Relaxed structures: Pnma Ca2Si(100) on I-42d CuBS2(103)

2 cells of Ca2Si(100) on 2 of CuBS2(103), with [010] along [010]; the film is strained by +3.4% and −3.1% in the plane and +0.0% along its normal. The learned potential PET-MAD placed the film on the substrate, for up to three pairs of terminations. DFT then relaxed up to 6 Å on each side of the interface, with the rest of the substrate held and the rest of the film rigid, and the same atoms of each slab alone.

The interface (28 B, 48 Ca, 28 Cu, 56 S and 24 Si atoms), relaxed in r2SCAN+rVV10:
184
Lattice="4.9743 0 0 0 17.4331 0 0 0 56" pbc="T T F"
S 1.217 3.011 7.547
S 3.704 11.728 7.547
S 0.95 0.048 8.35
S 3.437 8.765 8.35
B 0.415 1.846 8.558
B 2.902 10.563 8.558
Cu 2.372 3.895 9.273
S 3.719 5.816 9.258
Cu 4.859 12.611 9.273
S 1.231 14.533 9.258
B 2.723 7.382 9.377
B 0.236 16.099 9.377
S 4.021 2.274 9.791
S 1.534 10.991 9.791
Cu 2.428 0.672 10.033
Cu 4.916 9.389 10.033
S 1.145 7.501 10.268
S 3.632 16.218 10.268
B 4.961 5.953 10.741
B 2.474 14.669 10.741
S 1.003 4.37 11.04
S 3.49 13.086 11.04
B 4.944 2.75 11.404
B 2.457 11.467 11.404
S 1.23 1.325 11.836
S 3.717 10.041 11.836
Cu 2.493 8.133 11.967
Cu 0.006 16.85 11.967
S 3.993 6.484 12.349
S 1.506 15.2 12.349
Cu 2.47 4.859 12.669
Cu 4.957 13.575 12.669
S 3.721 2.995 12.868
S 1.234 11.712 12.868
B 2.487 1.565 13.304
B 0 10.282 13.304
S 0.981 8.635 13.626
S 3.468 17.352 13.626
B 0 6.988 13.947
B 2.487 15.705 13.947
S 1.244 5.566 14.405
S 3.731 14.283 14.405
Cu 0 3.695 14.59
Cu 2.487 12.411 14.59
S 1.507 2.048 14.912
S 3.994 10.764 14.912
Cu 0 0.401 15.233
Cu 2.487 9.117 15.233
S 3.731 7.245 15.419
S 1.244 15.962 15.419
B 2.487 5.824 15.876
B 0 14.54 15.876
S 3.468 4.177 16.197
S 0.981 12.893 16.197
B 2.487 2.53 16.519
B 0 11.246 16.519
S 3.731 1.108 16.976
S 1.244 9.825 16.976
Cu 0 7.953 17.162
Cu 2.487 16.669 17.162
S 1.507 6.306 17.483
S 3.994 15.022 17.483
Cu 0 4.659 17.804
Cu 2.487 13.375 17.804
S 1.244 2.787 17.99
S 3.731 11.504 17.99
B 0 1.365 18.447
B 2.487 10.082 18.447
S 3.468 8.435 18.769
S 0.981 17.151 18.769
B 2.487 6.788 19.09
B 0 15.505 19.09
S 3.731 5.366 19.548
S 1.244 14.083 19.548
Cu 2.487 3.494 19.733
Cu 0 12.211 19.733
S 4.012 1.873 20.063
S 1.485 10.569 20.061
Cu 2.525 0.21 20.342
Cu 0.002 8.916 20.375
S 1.265 7.049 20.568
S 3.734 15.759 20.559
B 0.019 5.613 20.986
B 2.482 14.325 20.983
S 1.034 3.99 21.377
S 3.459 12.687 21.365
B 0.03 2.347 21.69
B 2.43 11.045 21.702
S 1.271 0.906 22.065
S 3.659 9.576 22.081
Cu 4.939 16.513 22.336
Cu 2.338 7.718 22.479
S 4.165 6.18 22.63
S 1.536 14.894 22.592
Cu 2.575 4.424 23.03
Cu 0.001 13.188 23.002
S 3.823 2.579 23.208
S 1.203 11.314 23.202
B 2.494 1.196 23.516
B 4.848 9.934 23.537
B 0.688 6.668 23.677
B 2.908 15.357 23.767
S 3.542 17.046 24.003
S 0.965 8.422 24.131
S 3.73 14.067 24.709
S 1.649 5.522 24.778
S 1.735 1.64 25.213
S 3.938 10.42 25.182
Cu 1.857 3.682 26.24
Cu 3.435 12.383 26.216
Ca 4.311 5.732 26.287
Ca 0.917 14.372 26.403
Ca 4.255 1.696 26.496
Ca 1.366 10.297 26.576
Cu 3.919 8.795 26.742
Cu 1.724 0.036 26.813
Si 2.921 3.865 28.196
Si 2.533 12.57 28.244
Si 0.26 16.774 28.316
Si 0.171 8.032 28.393
Ca 2.639 6.685 29.005
Ca 2.793 15.402 28.983
Ca 2.649 1.379 29.822
Ca 0.265 4.379 29.94
Ca 2.859 10.084 29.881
Ca 0.212 13.109 29.992
Ca 0.264 16.708 31.336
Ca 0.23 7.979 31.371
Si 0.247 2.137 31.979
Si 2.704 6.503 31.978
Si 0.247 10.854 31.979
Si 2.763 15.216 31.954
Ca 2.732 3.646 32.649
Ca 2.732 12.363 32.649
Ca 2.733 0.195 33.705
Ca 2.733 8.911 33.705
Ca 0.249 5.745 33.963
Ca 0.249 14.461 33.963
Ca 0.246 2.292 35.018
Ca 0.246 11.009 35.018
Si 2.733 3.797 35.686
Si 2.733 12.514 35.686
Si 0.247 8.157 35.776
Si 0.247 16.874 35.776
Ca 2.735 6.649 36.444
Ca 2.735 15.365 36.444
Ca 2.734 1.384 37.5
Ca 2.734 10.101 37.5
Ca 0.245 4.549 37.757
Ca 0.245 13.266 37.757
Ca 0.247 8.002 38.812
Ca 0.247 16.719 38.812
Si 2.735 6.498 39.486
Si 2.735 15.215 39.486
Si 0.247 2.137 39.571
Si 0.247 10.854 39.571
Ca 2.732 3.646 40.242
Ca 2.732 12.363 40.242
Ca 2.733 0.195 41.297
Ca 2.733 8.911 41.297
Ca 0.249 5.745 41.555
Ca 0.249 14.461 41.555
Ca 0.246 2.292 42.61
Ca 0.246 11.009 42.61
Si 2.733 3.797 43.278
Si 2.733 12.514 43.278
Si 0.247 8.157 43.368
Si 0.247 16.874 43.368
Ca 2.735 6.64 43.977
Ca 2.735 15.357 43.977
Ca 2.739 1.379 45.101
Ca 2.739 10.095 45.101
Ca 0.248 4.537 45.435
Ca 0.248 13.253 45.435
Ca 0.249 7.9 46.359
Ca 0.249 16.617 46.359
Si 2.736 6.535 46.919
Si 2.736 15.252 46.919
Si 0.242 2.051 47.431
Si 0.242 10.768 47.431
Ca 2.728 3.901 48.002
Ca 2.728 12.617 48.002
Ca 2.728 0.323 48.53
Ca 2.728 9.039 48.53

The strained slab of Pnma Ca2Si(100) alone (48 Ca and 24 Si atoms), relaxed in r2SCAN+rVV10:
72
Lattice="4.9743 0 0 0 17.4331 0 0 0 35.84" pbc="T T F"
Ca 0.293 5.59 7.005
Ca 0.294 14.307 7.004
Ca 0.293 2.009 7.5
Ca 0.294 10.726 7.498
Si 2.78 3.883 8.098
Si 2.78 12.599 8.096
Si 0.293 8.099 8.635
Si 0.293 16.815 8.635
Ca 2.78 6.74 9.174
Ca 2.78 15.456 9.173
Ca 2.782 1.398 10.083
Ca 2.781 10.115 10.082
Ca 0.293 4.555 10.454
Ca 0.293 13.271 10.453
Ca 0.294 8.013 11.566
Ca 0.294 16.73 11.566
Si 2.781 6.464 12.204
Si 2.781 15.181 12.204
Si 0.294 2.133 12.255
Si 0.294 10.849 12.255
Ca 2.78 3.642 12.925
Ca 2.78 12.358 12.925
Ca 2.781 0.19 13.981
Ca 2.781 8.906 13.981
Ca 0.296 5.74 14.239
Ca 0.296 14.457 14.239
Ca 0.293 2.288 15.294
Ca 0.293 11.004 15.294
Si 2.78 3.793 15.962
Si 2.78 12.509 15.962
Si 0.294 8.153 16.052
Si 0.294 16.869 16.052
Ca 2.782 6.644 16.721
Ca 2.782 15.361 16.721
Ca 2.781 1.379 17.777
Ca 2.781 10.096 17.777
Ca 0.292 4.545 18.033
Ca 0.292 13.261 18.033
Ca 0.295 7.998 19.088
Ca 0.295 16.715 19.088
Si 0.294 2.133 19.847
Si 2.782 6.494 19.762
Si 0.294 10.849 19.847
Si 2.782 15.21 19.762
Ca 2.78 3.642 20.518
Ca 2.78 12.358 20.518
Ca 2.781 0.19 21.573
Ca 2.781 8.906 21.573
Ca 0.296 5.74 21.831
Ca 0.296 14.457 21.831
Ca 0.293 2.288 22.887
Ca 0.293 11.004 22.887
Si 2.78 3.793 23.554
Si 0.294 8.153 23.645
Si 2.78 12.509 23.554
Si 0.294 16.869 23.645
Ca 2.782 6.636 24.253
Ca 2.782 15.352 24.253
Ca 2.787 1.374 25.378
Ca 2.787 10.091 25.378
Ca 0.295 4.532 25.711
Ca 0.295 13.249 25.711
Ca 0.296 7.896 26.636
Ca 0.296 16.612 26.636
Si 2.783 6.531 27.195
Si 2.783 15.248 27.195
Si 0.289 2.047 27.707
Si 0.289 10.763 27.707
Ca 2.775 3.896 28.278
Ca 2.775 12.613 28.278
Ca 2.775 0.318 28.806
Ca 2.775 9.035 28.806

The interface (28 B, 48 Ca, 28 Cu, 56 S and 24 Si atoms), relaxed in r2SCAN+rVV10:
184
Lattice="4.9743 0 0 0 17.4331 0 0 0 56" pbc="T T F"
S 4.238 2.292 7.592
S 1.751 11.009 7.592
Cu 2.61 3.634 7.835
Cu 0.122 12.35 7.835
S 1.152 7.346 7.975
S 3.639 16.063 7.975
Cu 2.885 0.681 8.35
Cu 0.398 9.398 8.35
S 0.986 4.412 8.971
B 0.377 6.157 9.032
S 3.473 13.129 8.971
B 2.864 14.873 9.032
B 4.932 2.713 9.298
B 2.445 11.429 9.298
S 1.232 1.282 9.759
Cu 2.366 8.104 9.791
S 3.719 9.999 9.759
Cu 4.853 16.821 9.791
S 4.014 6.516 10.299
S 1.527 15.232 10.299
Cu 2.5 4.856 10.591
Cu 0.013 13.572 10.591
S 3.738 2.974 10.818
S 1.251 11.691 10.818
B 2.47 1.548 11.243
B 4.957 10.265 11.243
S 0.994 8.628 11.565
S 3.481 17.345 11.565
B 4.972 7.001 11.924
B 2.485 15.717 11.924
S 1.248 5.566 12.355
S 3.735 14.282 12.355
Cu 0.002 3.692 12.55
Cu 2.489 12.409 12.55
S 1.507 2.048 12.864
S 3.994 10.764 12.864
Cu 0 0.401 13.186
Cu 2.487 9.117 13.186
S 3.731 7.245 13.371
S 1.244 15.962 13.371
B 2.487 5.824 13.828
B 0 14.54 13.828
S 3.468 4.177 14.15
S 0.981 12.893 14.15
B 2.487 2.53 14.471
B 0 11.246 14.471
S 3.731 1.108 14.929
S 1.244 9.825 14.929
Cu 0 7.953 15.114
Cu 2.487 16.669 15.114
S 1.507 6.306 15.436
S 3.994 15.022 15.436
Cu 0 4.659 15.757
Cu 2.487 13.375 15.757
S 1.244 2.787 15.943
S 3.731 11.504 15.943
B 0 1.365 16.4
B 2.487 10.082 16.4
S 3.468 8.435 16.721
S 0.981 17.151 16.721
B 2.487 6.788 17.043
B 0 15.505 17.043
S 3.731 5.366 17.5
S 1.244 14.083 17.5
Cu 2.487 3.494 17.686
Cu 0 12.211 17.686
S 3.994 1.847 18.007
S 1.507 10.564 18.007
Cu 2.487 0.2 18.329
Cu 0 8.917 18.329
S 1.244 7.045 18.514
S 3.731 15.762 18.514
B 0 5.623 18.972
B 2.487 14.34 18.972
S 0.981 3.976 19.293
S 3.468 12.693 19.293
B 4.966 2.341 19.609
B 2.502 11.05 19.614
S 1.211 0.898 20.022
S 3.745 9.613 20.079
Cu 4.973 16.453 20.248
Cu 2.495 7.739 20.261
S 3.986 6.096 20.603
S 1.504 14.822 20.59
Cu 2.461 4.473 20.934
Cu 0.007 13.172 20.924
S 3.703 2.587 21.072
S 1.289 11.296 21.095
B 2.428 1.159 21.463
B 0.032 9.868 21.527
S 3.451 16.974 21.823
S 1.003 8.191 21.876
B 4.969 6.563 22.212
B 2.488 15.336 22.2
S 1.168 5.083 22.685
S 3.703 13.883 22.659
Cu 2.44 11.945 22.973
S 1.532 1.73 23.073
Cu 4.69 3.175 23.058
S 4.248 10.439 23.198
Cu 4.874 0.096 23.454
Cu 2.402 8.564 23.567
S 1.21 15.635 23.656
S 3.737 6.774 23.755
B 2.452 5.411 24.043
B 0.026 14.234 24.019
B 2.983 2.127 24.214
B 0.804 11.033 24.187
S 1.054 12.798 24.607
S 3.294 3.885 24.743
S 3.504 0.729 25.279
S 1.674 9.796 25.28
Ca 4.302 8.677 25.885
Ca 0.959 17.027 26.08
Ca 0.374 4.995 26.496
Ca 4.786 13.698 26.969
Si 2.638 6.722 27.63
Si 0.478 2.457 28.065
Si 2.557 15.432 28.062
Ca 2.959 0.984 28.222
Ca 2.236 9.665 28.201
Si 4.716 11.026 28.154
Ca 2.744 4.234 29.343
Ca 2.452 12.841 29.531
Ca 0.026 7.396 29.562
Ca 0.154 16.211 29.77
Ca 0.208 2.165 30.912
Ca 0.008 10.835 30.971
Si 2.682 0.609 31.515
Si 0.096 4.984 31.547
Si 2.506 9.317 31.479
Si 0.096 13.701 31.547
Ca 2.581 6.493 32.217
Ca 2.581 15.21 32.217
Ca 2.582 3.042 33.273
Ca 2.582 11.758 33.273
Ca 0.097 8.592 33.531
Ca 0.097 17.308 33.531
Ca 0.095 5.139 34.586
Ca 0.095 13.856 34.586
Si 0.095 2.288 35.344
Si 2.582 6.644 35.254
Si 0.095 11.004 35.344
Si 2.582 15.361 35.254
Ca 2.584 0.779 36.012
Ca 2.584 9.496 36.012
Ca 2.583 4.231 37.068
Ca 2.583 12.948 37.068
Ca 0.093 7.396 37.325
Ca 0.093 16.113 37.325
Ca 0.096 2.133 38.38
Ca 0.096 10.85 38.38
Si 2.584 0.629 39.054
Si 0.096 4.984 39.139
Si 2.584 9.345 39.054
Si 0.096 13.701 39.139
Ca 2.581 6.493 39.81
Ca 2.581 15.21 39.81
Ca 2.582 3.042 40.865
Ca 2.582 11.758 40.865
Ca 0.097 8.592 41.123
Ca 0.097 17.308 41.123
Ca 0.095 5.139 42.178
Ca 0.095 13.856 42.178
Si 2.582 6.644 42.846
Si 2.582 15.361 42.846
Si 0.095 2.288 42.936
Si 0.095 11.004 42.936
Ca 2.584 0.771 43.545
Ca 2.584 9.487 43.545
Ca 2.588 4.226 44.669
Ca 2.588 12.942 44.669
Ca 0.097 7.384 45.003
Ca 0.097 16.1 45.003
Ca 0.098 2.031 45.927
Ca 0.098 10.747 45.927
Si 2.585 0.666 46.486
Si 2.585 9.383 46.486
Si 0.09 4.898 46.999
Si 0.09 13.615 46.999
Ca 2.577 6.748 47.57
Ca 2.577 15.464 47.57
Ca 2.577 3.17 48.098
Ca 2.577 11.886 48.098
